Relaxed structures from a DFT study of these cases:
- a 2-atom Rh cluster on bare tetragonal W2N(001), of the β-Mo2N type
- a single Rh adatom on bare tetragonal W2N(001), of the β-Mo2N type
- a 3-atom Rh cluster on bare tetragonal W2N(001), of the β-Mo2N type

They can include metastable forms and reference structures, such as a clean host or a free molecule. Learned potentials proposed many of the starting structures, and made any amorphous part.

A slab (N32RhW64), relaxed in PBEsol with the first 48 atoms held:
97
Lattice="12.1025 0 0 0 12.1025 0 0 0 24.8" pbc="T T F"
W 3.026 0 2
W 9.077 0 2
W 0 3.026 2
W 6.051 3.026 2
W 3.026 6.051 2
W 9.077 6.051 2
W 0 9.077 2
W 6.051 9.077 2
N 4.538 1.513 2.143
N 10.59 1.513 2.143
N 1.513 4.538 2.143
N 7.564 4.538 2.143
N 4.538 7.564 2.143
N 10.59 7.564 2.143
N 1.513 10.59 2.143
N 7.564 10.59 2.143
W 0 0 2.286
W 6.051 0 2.286
W 3.026 3.026 2.286
W 9.077 3.026 2.286
W 0 6.051 2.286
W 6.051 6.051 2.286
W 3.026 9.077 2.286
W 9.077 9.077 2.286
W 1.513 1.513 3.96
W 7.564 1.513 3.96
W 4.538 4.538 3.96
W 10.59 4.538 3.96
W 1.513 7.564 3.96
W 7.564 7.564 3.96
W 4.538 10.59 3.96
W 10.59 10.59 3.96
N 3.026 0 4.103
N 9.077 0 4.103
N 0 3.026 4.103
N 6.051 3.026 4.103
N 3.026 6.051 4.103
N 9.077 6.051 4.103
N 0 9.077 4.103
N 6.051 9.077 4.103
W 4.538 1.513 4.246
W 10.59 1.513 4.246
W 1.513 4.538 4.246
W 7.564 4.538 4.246
W 4.538 7.564 4.246
W 10.59 7.564 4.246
W 1.513 10.59 4.246
W 7.564 10.59 4.246
W 6.08 0.011 6.11
W 12.05 0.035 6.081
N 1.512 1.509 6.056
N 7.568 1.506 6.068
W 3.021 3.02 6.119
W 9.077 3.041 6.115
N 4.553 4.534 6.056
N 10.583 4.545 6.065
W 6.095 6.036 6.098
W 12.093 6.061 6.125
N 1.513 7.555 6.093
N 7.561 7.57 6.064
W 9.079 9.067 6.13
N 4.519 10.563 6.089
N 10.598 10.572 6.062
W 9.086 0.017 6.313
W 6.08 3.043 6.305
W 12.094 3.023 6.308
W 3.021 6.006 6.296
W 9.08 6.056 6.328
W 3.006 9.056 6.268
W 6.044 9.105 6.348
W 3.044 12.09 6.317
W 12.099 9.028 6.358
W 4.547 1.527 7.937
W 1.506 4.482 7.95
W 1.405 10.73 7.934
W 1.525 1.526 8.047
W 10.586 1.528 7.962
W 4.558 4.48 8.046
W 7.563 4.538 7.969
W 10.576 7.572 7.98
W 7.596 10.585 7.958
W 7.624 1.571 8.064
W 10.585 4.511 8.059
W 4.486 7.362 8.073
W 7.556 7.589 8.063
W 10.586 10.594 8.056
W 4.755 10.821 8.094
W 1.509 7.309 8.152
N 12.032 0.075 8.327
N 3.033 3.016 8.322
N 9.097 3.051 8.342
N 6.104 6.009 8.307
N 12.029 5.988 8.345
N 9.082 9.082 8.338
N 6.2 0.13 8.382
Rh 3.02 9.438 9.157
N 3.043 7.448 9.359

A slab (N32RhW64, net moment 0.1 μB), relaxed in r2SCAN+rVV10 with the first 48 atoms held:
97
Lattice="12.1025 0 0 0 12.1025 0 0 0 24.8" pbc="T T F"
W 3.026 0 2
W 9.077 0 2
W 0 3.026 2
W 6.051 3.026 2
W 3.026 6.051 2
W 9.077 6.051 2
W 0 9.077 2
W 6.051 9.077 2
N 4.538 1.513 2.143
N 10.59 1.513 2.143
N 1.513 4.538 2.143
N 7.564 4.538 2.143
N 4.538 7.564 2.143
N 10.59 7.564 2.143
N 1.513 10.59 2.143
N 7.564 10.59 2.143
W 0 0 2.286
W 6.051 0 2.286
W 3.026 3.026 2.286
W 9.077 3.026 2.286
W 0 6.051 2.286
W 6.051 6.051 2.286
W 3.026 9.077 2.286
W 9.077 9.077 2.286
W 1.513 1.513 3.96
W 7.564 1.513 3.96
W 4.538 4.538 3.96
W 10.59 4.538 3.96
W 1.513 7.564 3.96
W 7.564 7.564 3.96
W 4.538 10.59 3.96
W 10.59 10.59 3.96
N 3.026 0 4.103
N 9.077 0 4.103
N 0 3.026 4.103
N 6.051 3.026 4.103
N 3.026 6.051 4.103
N 9.077 6.051 4.103
N 0 9.077 4.103
N 6.051 9.077 4.103
W 4.538 1.513 4.246
W 10.59 1.513 4.246
W 1.513 4.538 4.246
W 7.564 4.538 4.246
W 4.538 7.564 4.246
W 10.59 7.564 4.246
W 1.513 10.59 4.246
W 7.564 10.59 4.246
W 6.077 0.011 6.12
W 12.053 0.033 6.083
N 1.514 1.509 6.062
N 7.565 1.505 6.075
W 3.023 3.019 6.123
W 9.079 3.043 6.123
N 4.552 4.536 6.059
N 10.585 4.547 6.072
W 6.096 6.041 6.099
W 12.096 6.066 6.13
N 1.512 7.558 6.092
N 7.564 7.572 6.069
W 9.079 9.07 6.134
N 4.512 10.557 6.091
N 10.597 10.571 6.067
W 9.09 0.025 6.331
W 12.094 3.022 6.325
W 6.086 3.051 6.322
W 3.021 6.007 6.312
W 9.082 6.058 6.347
W 3.004 9.053 6.279
W 3.042 12.086 6.335
W 12.097 9.029 6.377
W 6.044 9.108 6.369
W 4.548 1.535 7.938
W 1.509 4.488 7.949
W 1.407 10.733 7.943
W 10.592 1.529 7.967
W 7.562 4.548 7.974
W 10.578 7.578 7.984
W 7.599 10.586 7.962
W 1.529 1.531 8.061
W 7.631 1.582 8.078
W 4.561 4.484 8.056
W 10.59 4.514 8.072
W 4.482 7.374 8.077
W 7.555 7.599 8.078
W 10.588 10.599 8.071
W 4.767 10.837 8.104
W 1.516 7.313 8.165
N 12.038 0.078 8.35
N 3.033 3.023 8.347
N 6.103 6.019 8.327
N 6.213 0.146 8.413
N 9.104 3.06 8.371
N 12.029 5.995 8.37
N 9.087 9.086 8.363
Rh 3.031 9.466 9.179
N 3.048 7.453 9.372

A slab (N32RhW64), relaxed in RPBE with the first 48 atoms held:
97
Lattice="12.1025 0 0 0 12.1025 0 0 0 24.8" pbc="T T F"
W 3.026 0 2
W 9.077 0 2
W 0 3.026 2
W 6.051 3.026 2
W 3.026 6.051 2
W 9.077 6.051 2
W 0 9.077 2
W 6.051 9.077 2
N 4.538 1.513 2.143
N 10.59 1.513 2.143
N 1.513 4.538 2.143
N 7.564 4.538 2.143
N 4.538 7.564 2.143
N 10.59 7.564 2.143
N 1.513 10.59 2.143
N 7.564 10.59 2.143
W 0 0 2.286
W 6.051 0 2.286
W 3.026 3.026 2.286
W 9.077 3.026 2.286
W 0 6.051 2.286
W 6.051 6.051 2.286
W 3.026 9.077 2.286
W 9.077 9.077 2.286
W 1.513 1.513 3.96
W 7.564 1.513 3.96
W 4.538 4.538 3.96
W 10.59 4.538 3.96
W 1.513 7.564 3.96
W 7.564 7.564 3.96
W 4.538 10.59 3.96
W 10.59 10.59 3.96
N 3.026 0 4.103
N 9.077 0 4.103
N 0 3.026 4.103
N 6.051 3.026 4.103
N 3.026 6.051 4.103
N 9.077 6.051 4.103
N 0 9.077 4.103
N 6.051 9.077 4.103
W 4.538 1.513 4.246
W 10.59 1.513 4.246
W 1.513 4.538 4.246
W 7.564 4.538 4.246
W 4.538 7.564 4.246
W 10.59 7.564 4.246
W 1.513 10.59 4.246
W 7.564 10.59 4.246
N 1.514 1.512 6.12
N 7.569 1.509 6.135
N 4.555 4.54 6.119
N 10.582 4.541 6.131
N 1.516 7.55 6.146
N 7.564 7.572 6.131
N 4.537 10.576 6.136
N 10.598 10.576 6.13
W 6.062 0.001 6.191
W 12.063 0.019 6.16
W 3.024 3.03 6.203
W 9.075 3.031 6.206
W 6.081 6.046 6.177
W 12.097 6.051 6.204
W 3.043 9.042 6.233
W 9.075 9.078 6.213
W 9.088 0.011 6.41
W 6.075 3.042 6.4
W 12.093 3.019 6.399
W 3.036 6.04 6.392
W 9.073 6.05 6.419
W 6.033 9.093 6.438
W 3.018 12.072 6.402
W 0.041 9.063 6.452
W 4.539 1.513 8.056
W 10.596 1.514 8.089
W 1.497 4.509 8.061
W 7.56 4.539 8.093
W 10.586 7.57 8.085
W 7.573 10.579 8.076
W 1.497 10.678 8.107
W 1.528 1.515 8.155
W 7.591 1.541 8.173
W 4.549 4.512 8.153
W 10.587 4.519 8.17
W 4.439 7.476 8.202
W 7.556 7.581 8.173
W 10.587 10.583 8.168
W 4.639 10.751 8.224
W 1.531 7.414 8.261
N 12.076 0.025 8.463
N 6.13 0.066 8.513
N 3.028 3.025 8.468
N 9.087 3.034 8.496
N 6.069 6.044 8.453
N 12.055 6.021 8.491
N 9.078 9.081 8.499
N 3.021 7.573 9.56
Rh 2.996 9.558 9.709

A slab (N32Rh2W64), relaxed in PBEsol with the first 48 atoms held:
98
Lattice="12.1025 0 0 0 12.1025 0 0 0 24.8" pbc="T T F"
W 3.026 0 2
W 9.077 0 2
W 0 3.026 2
W 6.051 3.026 2
W 3.026 6.051 2
W 9.077 6.051 2
W 0 9.077 2
W 6.051 9.077 2
N 4.538 1.513 2.143
N 10.59 1.513 2.143
N 1.513 4.538 2.143
N 7.564 4.538 2.143
N 4.538 7.564 2.143
N 10.59 7.564 2.143
N 1.513 10.59 2.143
N 7.564 10.59 2.143
W 0 0 2.286
W 6.051 0 2.286
W 3.026 3.026 2.286
W 9.077 3.026 2.286
W 0 6.051 2.286
W 6.051 6.051 2.286
W 3.026 9.077 2.286
W 9.077 9.077 2.286
W 1.513 1.513 3.96
W 7.564 1.513 3.96
W 4.538 4.538 3.96
W 10.59 4.538 3.96
W 1.513 7.564 3.96
W 7.564 7.564 3.96
W 4.538 10.59 3.96
W 10.59 10.59 3.96
N 3.026 0 4.103
N 9.077 0 4.103
N 0 3.026 4.103
N 6.051 3.026 4.103
N 3.026 6.051 4.103
N 9.077 6.051 4.103
N 0 9.077 4.103
N 6.051 9.077 4.103
W 4.538 1.513 4.246
W 10.59 1.513 4.246
W 1.513 4.538 4.246
W 7.564 4.538 4.246
W 4.538 7.564 4.246
W 10.59 7.564 4.246
W 1.513 10.59 4.246
W 7.564 10.59 4.246
W 0.001 0 6.124
W 6.065 0.004 6.118
N 1.504 1.517 6.054
N 7.573 1.505 6.061
W 3.081 2.967 6.084
W 9.084 3.02 6.122
N 4.541 4.532 6.068
N 10.58 4.541 6.087
W 6.052 6.032 6.116
N 1.482 7.559 6.092
N 7.561 7.577 6.054
W 3.032 9.107 6.113
W 9.059 9.119 6.101
N 4.532 10.598 6.067
N 10.591 10.595 6.058
W 3.042 0.017 6.315
W 9.081 0.003 6.324
W 6.053 3.008 6.304
W 12.041 3.009 6.336
W 9.021 6.04 6.297
W 2.999 6.059 6.283
W 12.072 6.052 6.273
W 0.009 9.076 6.332
W 6.083 9.126 6.294
W 1.493 1.532 8.048
W 4.558 1.517 7.974
W 10.599 1.505 7.977
W 1.657 4.458 7.985
W 7.505 4.521 7.957
W 4.539 7.535 8.003
W 7.498 7.601 8.044
W 1.51 10.602 7.961
W 7.559 10.587 7.977
W 7.538 1.515 8.056
W 10.373 4.544 8.145
W 4.497 4.63 8.089
W 10.426 7.509 8.061
W 1.778 7.737 8.117
W 4.603 10.639 8.062
W 10.611 10.579 8.055
N 0.006 0.003 8.333
N 6.084 0.019 8.347
N 3.096 2.945 8.292
N 9.03 2.961 8.339
N 6.082 6.05 8.315
N 9.041 9.123 8.31
N 3.154 9.233 8.354
Rh 0.324 6.049 9.298
N 10.456 6.074 9.367
Rh 2.922 6.049 9.702

A slab (N32Rh2W64), relaxed in PBEsol with the first 48 atoms held:
98
Lattice="12.1025 0 0 0 12.1025 0 0 0 24.8" pbc="T T F"
W 3.026 0 2
W 9.077 0 2
W 0 3.026 2
W 6.051 3.026 2
W 3.026 6.051 2
W 9.077 6.051 2
W 0 9.077 2
W 6.051 9.077 2
N 4.538 1.513 2.143
N 10.59 1.513 2.143
N 1.513 4.538 2.143
N 7.564 4.538 2.143
N 4.538 7.564 2.143
N 10.59 7.564 2.143
N 1.513 10.59 2.143
N 7.564 10.59 2.143
W 0 0 2.286
W 6.051 0 2.286
W 3.026 3.026 2.286
W 9.077 3.026 2.286
W 0 6.051 2.286
W 6.051 6.051 2.286
W 3.026 9.077 2.286
W 9.077 9.077 2.286
W 1.513 1.513 3.96
W 7.564 1.513 3.96
W 4.538 4.538 3.96
W 10.59 4.538 3.96
W 1.513 7.564 3.96
W 7.564 7.564 3.96
W 4.538 10.59 3.96
W 10.59 10.59 3.96
N 3.026 0 4.103
N 9.077 0 4.103
N 0 3.026 4.103
N 6.051 3.026 4.103
N 3.026 6.051 4.103
N 9.077 6.051 4.103
N 0 9.077 4.103
N 6.051 9.077 4.103
W 4.538 1.513 4.246
W 10.59 1.513 4.246
W 1.513 4.538 4.246
W 7.564 4.538 4.246
W 4.538 7.564 4.246
W 10.59 7.564 4.246
W 1.513 10.59 4.246
W 7.564 10.59 4.246
W 6.08 0.009 6.11
W 12.043 0.057 6.08
N 1.502 1.514 6.068
N 7.571 1.506 6.067
W 3.004 3.026 6.118
W 9.077 3.041 6.115
N 4.552 4.535 6.054
N 10.579 4.548 6.061
W 6.091 6.035 6.096
W 12.096 6.06 6.119
N 1.513 7.552 6.085
N 7.566 7.564 6.058
W 9.073 9.075 6.124
N 4.529 10.557 6.095
N 10.59 10.58 6.053
W 9.098 0.02 6.316
W 12.082 3.029 6.307
W 6.1 3.057 6.295
W 3.012 5.994 6.298
W 9.078 6.055 6.325
W 3.015 9.05 6.272
W 12.083 9.013 6.335
W 6.042 9.079 6.335
W 3.037 12.079 6.283
W 4.509 1.509 7.991
W 10.593 1.528 7.968
W 1.5 4.481 7.954
W 4.572 4.472 8.043
W 7.558 4.533 7.971
W 10.581 7.577 7.973
W 7.583 10.587 7.956
W 10.611 10.57 8.046
W 1.434 10.733 7.979
W 1.612 1.473 8.09
W 7.623 1.582 8.062
W 10.593 4.514 8.055
W 1.514 7.347 8.143
W 4.484 7.389 8.061
W 7.555 7.589 8.054
W 4.73 10.859 8.116
N 12.022 0.073 8.287
N 3.027 3.058 8.316
N 9.101 3.061 8.347
N 6.102 6.014 8.307
N 12.037 6.005 8.341
N 9.081 9.084 8.334
N 6.217 0.136 8.354
Rh 3.029 9.4 9.277
N 3.046 7.435 9.364
Rh 3.015 11.986 9.691

A slab (N32Rh2W64), relaxed in r2SCAN+rVV10 with the first 48 atoms held:
98
Lattice="12.1025 0 0 0 12.1025 0 0 0 24.8" pbc="T T F"
W 3.026 0 2
W 9.077 0 2
W 0 3.026 2
W 6.051 3.026 2
W 3.026 6.051 2
W 9.077 6.051 2
W 0 9.077 2
W 6.051 9.077 2
N 4.538 1.513 2.143
N 10.59 1.513 2.143
N 1.513 4.538 2.143
N 7.564 4.538 2.143
N 4.538 7.564 2.143
N 10.59 7.564 2.143
N 1.513 10.59 2.143
N 7.564 10.59 2.143
W 0 0 2.286
W 6.051 0 2.286
W 3.026 3.026 2.286
W 9.077 3.026 2.286
W 0 6.051 2.286
W 6.051 6.051 2.286
W 3.026 9.077 2.286
W 9.077 9.077 2.286
W 1.513 1.513 3.96
W 7.564 1.513 3.96
W 4.538 4.538 3.96
W 10.59 4.538 3.96
W 1.513 7.564 3.96
W 7.564 7.564 3.96
W 4.538 10.59 3.96
W 10.59 10.59 3.96
N 3.026 0 4.103
N 9.077 0 4.103
N 0 3.026 4.103
N 6.051 3.026 4.103
N 3.026 6.051 4.103
N 9.077 6.051 4.103
N 0 9.077 4.103
N 6.051 9.077 4.103
W 4.538 1.513 4.246
W 10.59 1.513 4.246
W 1.513 4.538 4.246
W 7.564 4.538 4.246
W 4.538 7.564 4.246
W 10.59 7.564 4.246
W 1.513 10.59 4.246
W 7.564 10.59 4.246
W 6.077 0.009 6.116
W 12.044 0.054 6.077
N 1.5 1.513 6.074
N 7.567 1.502 6.074
W 3.004 3.023 6.122
W 9.081 3.041 6.122
N 4.552 4.536 6.058
N 10.579 4.548 6.066
W 6.095 6.038 6.095
W 12.098 6.06 6.119
N 1.511 7.551 6.084
N 7.569 7.567 6.063
W 9.075 9.076 6.129
N 4.523 10.551 6.1
N 10.588 10.58 6.058
W 9.109 0.033 6.334
W 12.078 3.027 6.323
W 6.108 3.066 6.31
W 3.007 5.986 6.315
W 9.077 6.053 6.345
W 3.017 9.043 6.279
W 3.033 12.074 6.302
W 12.082 9.013 6.352
W 6.038 9.079 6.355
W 4.513 1.512 7.991
W 10.602 1.525 7.973
W 1.5 4.483 7.954
W 7.556 4.539 7.978
W 10.584 7.578 7.976
W 7.581 10.584 7.953
W 1.439 10.727 7.986
W 1.625 1.476 8.105
W 7.628 1.597 8.076
W 4.576 4.471 8.054
W 10.595 4.517 8.068
W 4.477 7.394 8.067
W 7.549 7.598 8.068
W 10.614 10.565 8.06
W 4.74 10.876 8.125
W 1.516 7.358 8.153
N 12.03 0.071 8.297
N 3.03 3.065 8.338
N 6.1 6.021 8.326
N 6.232 0.149 8.381
N 9.11 3.069 8.376
N 12.041 6.012 8.363
N 9.084 9.084 8.358
Rh 3.037 9.428 9.306
N 3.049 7.452 9.378
Rh 3.015 12.027 9.727

A slab (N32Rh2W64), relaxed in RPBE with the first 48 atoms held:
98
Lattice="12.1025 0 0 0 12.1025 0 0 0 24.8" pbc="T T F"
W 3.026 0 2
W 9.077 0 2
W 0 3.026 2
W 6.051 3.026 2
W 3.026 6.051 2
W 9.077 6.051 2
W 0 9.077 2
W 6.051 9.077 2
N 4.538 1.513 2.143
N 10.59 1.513 2.143
N 1.513 4.538 2.143
N 7.564 4.538 2.143
N 4.538 7.564 2.143
N 10.59 7.564 2.143
N 1.513 10.59 2.143
N 7.564 10.59 2.143
W 0 0 2.286
W 6.051 0 2.286
W 3.026 3.026 2.286
W 9.077 3.026 2.286
W 0 6.051 2.286
W 6.051 6.051 2.286
W 3.026 9.077 2.286
W 9.077 9.077 2.286
W 1.513 1.513 3.96
W 7.564 1.513 3.96
W 4.538 4.538 3.96
W 10.59 4.538 3.96
W 1.513 7.564 3.96
W 7.564 7.564 3.96
W 4.538 10.59 3.96
W 10.59 10.59 3.96
N 3.026 0 4.103
N 9.077 0 4.103
N 0 3.026 4.103
N 6.051 3.026 4.103
N 3.026 6.051 4.103
N 9.077 6.051 4.103
N 0 9.077 4.103
N 6.051 9.077 4.103
W 4.538 1.513 4.246
W 10.59 1.513 4.246
W 1.513 4.538 4.246
W 7.564 4.538 4.246
W 4.538 7.564 4.246
W 10.59 7.564 4.246
W 1.513 10.59 4.246
W 7.564 10.59 4.246
N 1.502 1.516 6.129
N 7.57 1.506 6.128
N 4.55 4.535 6.112
N 10.577 4.547 6.124
N 1.517 7.552 6.145
N 7.568 7.567 6.122
N 10.594 10.581 6.117
W 12.056 0.036 6.156
W 3.005 3.027 6.199
W 9.072 3.033 6.201
W 6.074 6.045 6.176
W 12.096 6.061 6.196
W 9.078 9.08 6.202
N 4.535 10.571 6.15
W 6.058 12.098 6.187
W 3.048 9.039 6.257
W 9.091 0.013 6.411
W 12.081 3.027 6.393
W 6.098 3.061 6.378
W 3.035 6.032 6.393
W 9.074 6.053 6.414
W 0.008 9.045 6.431
W 6.051 9.086 6.417
W 3.007 12.064 6.368
W 4.505 1.489 8.107
W 10.603 1.519 8.087
W 1.496 4.498 8.057
W 4.569 4.493 8.143
W 7.552 4.536 8.09
W 10.59 7.57 8.084
W 7.552 10.577 8.071
W 1.586 1.458 8.201
W 7.583 1.561 8.164
W 10.591 4.513 8.161
W 4.439 7.495 8.195
W 7.547 7.581 8.159
W 10.597 10.561 8.156
W 1.51 10.7 8.156
W 4.59 10.776 8.25
W 1.54 7.423 8.26
N 12.041 0.027 8.427
N 6.156 0.06 8.467
N 9.085 3.043 8.499
N 3.021 3.061 8.456
N 6.065 6.044 8.454
N 12.059 6.025 8.483
N 9.074 9.075 8.493
N 3.025 7.469 9.569
Rh 2.992 9.459 9.726
Rh 3.044 0.048 9.943

A slab (N32Rh3W64), relaxed in PBEsol with the first 48 atoms held:
99
Lattice="12.1025 0 0 0 12.1025 0 0 0 24.8" pbc="T T F"
W 3.026 0 2
W 9.077 0 2
W 0 3.026 2
W 6.051 3.026 2
W 3.026 6.051 2
W 9.077 6.051 2
W 0 9.077 2
W 6.051 9.077 2
N 4.538 1.513 2.143
N 10.59 1.513 2.143
N 1.513 4.538 2.143
N 7.564 4.538 2.143
N 4.538 7.564 2.143
N 10.59 7.564 2.143
N 1.513 10.59 2.143
N 7.564 10.59 2.143
W 0 0 2.286
W 6.051 0 2.286
W 3.026 3.026 2.286
W 9.077 3.026 2.286
W 0 6.051 2.286
W 6.051 6.051 2.286
W 3.026 9.077 2.286
W 9.077 9.077 2.286
W 1.513 1.513 3.96
W 7.564 1.513 3.96
W 4.538 4.538 3.96
W 10.59 4.538 3.96
W 1.513 7.564 3.96
W 7.564 7.564 3.96
W 4.538 10.59 3.96
W 10.59 10.59 3.96
N 3.026 0 4.103
N 9.077 0 4.103
N 0 3.026 4.103
N 6.051 3.026 4.103
N 3.026 6.051 4.103
N 9.077 6.051 4.103
N 0 9.077 4.103
N 6.051 9.077 4.103
W 4.538 1.513 4.246
W 10.59 1.513 4.246
W 1.513 4.538 4.246
W 7.564 4.538 4.246
W 4.538 7.564 4.246
W 10.59 7.564 4.246
W 1.513 10.59 4.246
W 7.564 10.59 4.246
N 7.566 1.528 6.049
N 1.482 1.505 6.083
W 3.024 3.063 6.105
W 9.061 3.063 6.098
N 4.543 4.545 6.053
N 10.581 4.537 6.052
W 12.095 6.042 6.113
W 6.077 6.051 6.097
N 1.504 7.549 6.071
N 7.571 7.556 6.054
W 3.078 9.005 6.115
W 9.073 9.08 6.116
N 4.543 10.577 6.069
N 10.576 10.588 6.074
W 6.067 12.1 6.095
W 12.005 0.056 6.199
W 3.018 0.013 6.271
W 0.012 3.022 6.323
W 6.093 3.074 6.293
W 3.041 6.045 6.306
W 9.076 6.053 6.329
W 12.046 9.035 6.34
W 6.054 9.086 6.313
W 9.033 12.098 6.299
W 1.49 4.522 7.941
W 1.673 10.474 7.878
W 4.555 1.5 7.976
W 7.54 1.57 8.04
W 7.556 4.542 7.979
W 10.606 4.507 8.049
W 4.615 4.553 8.044
W 7.528 7.571 8.047
W 10.592 7.56 7.973
W 7.51 10.573 7.951
W 10.461 1.444 8.076
W 1.763 1.651 8.106
W 1.541 7.46 8.134
W 4.454 7.52 8.077
W 10.403 10.592 8.133
W 4.57 10.733 8.119
N 6.13 0.044 8.302
N 9.057 3.073 8.312
N 3.134 3.165 8.34
N 12.077 6.03 8.319
N 6.074 6.076 8.323
N 9.028 9.026 8.335
Rh 0.38 12.049 9.294
N 10.51 0.004 9.37
N 3.036 7.481 9.41
Rh 3.017 9.437 9.626
Rh 2.974 12.083 9.696

A slab (N32Rh3W64, net moment 0.3 μB), relaxed in r2SCAN+rVV10 with the first 48 atoms held:
99
Lattice="12.1025 0 0 0 12.1025 0 0 0 24.8" pbc="T T F"
W 3.026 0 2
W 9.077 0 2
W 0 3.026 2
W 6.051 3.026 2
W 3.026 6.051 2
W 9.077 6.051 2
W 0 9.077 2
W 6.051 9.077 2
N 4.538 1.513 2.143
N 10.59 1.513 2.143
N 1.513 4.538 2.143
N 7.564 4.538 2.143
N 4.538 7.564 2.143
N 10.59 7.564 2.143
N 1.513 10.59 2.143
N 7.564 10.59 2.143
W 0 0 2.286
W 6.051 0 2.286
W 3.026 3.026 2.286
W 9.077 3.026 2.286
W 0 6.051 2.286
W 6.051 6.051 2.286
W 3.026 9.077 2.286
W 9.077 9.077 2.286
W 1.513 1.513 3.96
W 7.564 1.513 3.96
W 4.538 4.538 3.96
W 10.59 4.538 3.96
W 1.513 7.564 3.96
W 7.564 7.564 3.96
W 4.538 10.59 3.96
W 10.59 10.59 3.96
N 3.026 0 4.103
N 9.077 0 4.103
N 0 3.026 4.103
N 6.051 3.026 4.103
N 3.026 6.051 4.103
N 9.077 6.051 4.103
N 0 9.077 4.103
N 6.051 9.077 4.103
W 4.538 1.513 4.246
W 10.59 1.513 4.246
W 1.513 4.538 4.246
W 7.564 4.538 4.246
W 4.538 7.564 4.246
W 10.59 7.564 4.246
W 1.513 10.59 4.246
W 7.564 10.59 4.246
N 1.472 1.497 6.086
N 7.567 1.527 6.052
W 3.018 3.062 6.109
W 9.065 3.061 6.098
N 4.537 4.54 6.059
N 10.58 4.537 6.057
W 12.095 6.04 6.114
W 6.074 6.057 6.103
N 1.5 7.548 6.076
N 7.571 7.555 6.059
W 3.073 9.007 6.122
W 9.073 9.084 6.115
N 4.544 10.578 6.069
N 10.573 10.585 6.073
W 6.07 12.096 6.093
W 11.991 0.062 6.195
W 3.003 0.002 6.29
W 0.004 3.014 6.341
W 6.101 3.084 6.308
W 3.052 6.056 6.326
W 9.076 6.053 6.35
W 6.056 9.086 6.328
W 9.029 12.094 6.319
W 12.054 9.04 6.361
W 1.487 4.522 7.939
W 1.674 10.477 7.892
W 4.56 1.499 7.972
W 7.558 4.539 7.987
W 10.594 7.564 7.976
W 7.51 10.57 7.954
W 10.475 1.433 8.089
W 7.535 1.576 8.051
W 1.769 1.659 8.113
W 10.615 4.503 8.063
W 4.63 4.551 8.057
W 4.446 7.539 8.084
W 7.527 7.572 8.06
W 10.426 10.601 8.146
W 4.56 10.723 8.131
W 1.545 7.464 8.151
N 6.13 0.038 8.317
N 9.064 3.07 8.329
N 12.081 6.035 8.342
N 9.039 9.036 8.349
N 3.142 3.173 8.363
N 6.072 6.087 8.35
Rh 0.431 12.055 9.345
N 10.546 0.001 9.392
N 3.033 7.506 9.428
Rh 3.039 0.031 9.743
Rh 3.016 9.473 9.667

A slab (N32Rh3W64), relaxed in RPBE with the first 48 atoms held:
99
Lattice="12.1025 0 0 0 12.1025 0 0 0 24.8" pbc="T T F"
W 3.026 0 2
W 9.077 0 2
W 0 3.026 2
W 6.051 3.026 2
W 3.026 6.051 2
W 9.077 6.051 2
W 0 9.077 2
W 6.051 9.077 2
N 4.538 1.513 2.143
N 10.59 1.513 2.143
N 1.513 4.538 2.143
N 7.564 4.538 2.143
N 4.538 7.564 2.143
N 10.59 7.564 2.143
N 1.513 10.59 2.143
N 7.564 10.59 2.143
W 0 0 2.286
W 6.051 0 2.286
W 3.026 3.026 2.286
W 9.077 3.026 2.286
W 0 6.051 2.286
W 6.051 6.051 2.286
W 3.026 9.077 2.286
W 9.077 9.077 2.286
W 1.513 1.513 3.96
W 7.564 1.513 3.96
W 4.538 4.538 3.96
W 10.59 4.538 3.96
W 1.513 7.564 3.96
W 7.564 7.564 3.96
W 4.538 10.59 3.96
W 10.59 10.59 3.96
N 3.026 0 4.103
N 9.077 0 4.103
N 0 3.026 4.103
N 6.051 3.026 4.103
N 3.026 6.051 4.103
N 9.077 6.051 4.103
N 0 9.077 4.103
N 6.051 9.077 4.103
W 4.538 1.513 4.246
W 10.59 1.513 4.246
W 1.513 4.538 4.246
W 7.564 4.538 4.246
W 4.538 7.564 4.246
W 10.59 7.564 4.246
W 1.513 10.59 4.246
W 7.564 10.59 4.246
N 1.487 1.512 6.138
N 7.57 1.524 6.106
N 4.542 4.544 6.112
N 10.581 4.539 6.115
N 1.501 7.559 6.139
N 7.568 7.556 6.116
N 4.54 10.578 6.131
N 10.581 10.587 6.134
W 12.003 0.07 6.205
W 3.014 3.044 6.179
W 9.071 3.043 6.174
W 12.098 6.045 6.195
W 6.066 6.05 6.179
W 3.06 9.016 6.201
W 9.074 9.076 6.19
W 6.071 12.097 6.173
W 3.006 12.093 6.343
W 9.059 0.005 6.391
W 0.011 3.027 6.401
W 6.094 3.069 6.374
W 3.04 6.048 6.4
W 9.075 6.049 6.418
W 6.051 9.084 6.395
W 12.08 9.061 6.453
W 1.661 10.561 8.045
W 4.531 1.486 8.08
W 7.549 1.564 8.139
W 1.492 4.497 8.054
W 4.597 4.522 8.142
W 7.558 4.536 8.094
W 10.592 7.568 8.086
W 7.515 10.57 8.056
W 10.553 1.405 8.201
W 1.679 1.538 8.229
W 10.6 4.5 8.153
W 4.441 7.528 8.203
W 7.528 7.567 8.151
W 10.452 10.611 8.249
W 4.546 10.703 8.232
W 1.535 7.441 8.253
N 6.127 0.034 8.447
N 9.079 3.04 8.461
N 3.075 3.11 8.459
N 12.071 6.019 8.482
N 6.059 6.063 8.473
N 9.043 9.04 8.477
N 3.016 7.473 9.567
N 10.535 12.083 9.56
Rh 0.429 12.017 9.698
Rh 3.001 9.454 9.822
Rh 3.11 0.064 9.948
